Relaxed crystal structures

CsZn2As2 (I4/mmm), relaxed in r2SCAN+rVV10:
{"group": "I4/mmm", "cell": {"a": 3.984, "c": 15.769}, "sites": [["Cs", "2a", 0, 0, 0], ["Zn", "4d", 0, 0.5, 0.25], ["As", "4e", 0, 0, 0.3489]]}

Cs3Rh4Zn2As6 (I4/mmm), relaxed in r2SCAN+rVV10:
{"group": "I4/mmm", "cell": {"a": 4.004, "c": 44.837}, "sites": [["Cs", "2a", 0, 0, 0], ["Cs", "4e", 0, 0, 0.3338], ["Zn", "4d", 0, 0.5, 0.25], ["Rh", "8g", 0, 0.5, 0.0819], ["As", "4e", 0, 0, 0.4485], ["As", "4e", 0, 0, 0.1122], ["As", "4e", 0, 0, 0.2157]]}

K5Ru4Zn2As6 (I4/mmm), relaxed in r2SCAN+rVV10:
{"group": "I4/mmm", "cell": {"a": 4.161, "c": 43.935}, "sites": [["K", "2a", 0, 0, 0], ["K", "4e", 0, 0, 0.3675], ["K", "4e", 0, 0, 0.187], ["Zn", "4d", 0, 0.5, 0.25], ["Ru", "8g", 0, 0.5, 0.0711], ["As", "4e", 0, 0, 0.4567], ["As", "4e", 0, 0, 0.1003], ["As", "4e", 0, 0, 0.2841]]}

K5Ir4Zn2As6 (I4/mmm), relaxed in r2SCAN+rVV10:
{"group": "I4/mmm", "cell": {"a": 4.098, "c": 45.266}, "sites": [["K", "2a", 0, 0, 0], ["K", "4e", 0, 0, 0.3676], ["K", "4e", 0, 0, 0.1881], ["Zn", "4d", 0, 0.5, 0.25], ["Ir", "8g", 0, 0.5, 0.0706], ["As", "4e", 0, 0, 0.4595], ["As", "4e", 0, 0, 0.101], ["As", "4e", 0, 0, 0.2835]]}

KRh2ZnAs (I4/mmm), relaxed in r2SCAN+rVV10:
{"group": "I4/mmm", "cell": {"a": 4.09, "c": 22.998}, "sites": [["Zn", "2a", 0, 0, 0], ["Zn", "2b", 0, 0, 0.5], ["Rh", "8g", 0, 0.5, 0.0708], ["As", "4e", 0, 0, 0.1282], ["K", "4e", 0, 0, 0.3103]]}

NaRh2ZnAs (I4/mmm), relaxed in r2SCAN+rVV10:
{"group": "I4/mmm", "cell": {"a": 4.064, "c": 19.932}, "sites": [["Zn", "2a", 0, 0, 0], ["Zn", "2b", 0, 0, 0.5], ["Rh", "8g", 0, 0.5, 0.0825], ["As", "4e", 0, 0, 0.15], ["Na", "4e", 0, 0, 0.3045]]}

K4Ru4Zn2As5 (I4/mmm), relaxed in r2SCAN+rVV10:
{"group": "I4/mmm", "cell": {"a": 4.185, "c": 36.352}, "sites": [["As", "2a", 0, 0, 0], ["Ru", "8g", 0, 0.5, 0.0381], ["As", "4e", 0, 0, 0.4287], ["K", "4e", 0, 0, 0.1105], ["K", "4e", 0, 0, 0.3258], ["As", "4e", 0, 0, 0.2091], ["Zn", "4d", 0, 0.5, 0.25]]}

NaRh2ZnSb (I4/mmm), relaxed in r2SCAN+rVV10:
{"group": "I4/mmm", "cell": {"a": 4.194, "c": 20.453}, "sites": [["Zn", "2a", 0, 0, 0], ["Zn", "2b", 0, 0, 0.5], ["Rh", "8g", 0, 0.5, 0.0752], ["Sb", "4e", 0, 0, 0.151], ["Na", "4e", 0, 0, 0.3104]]}
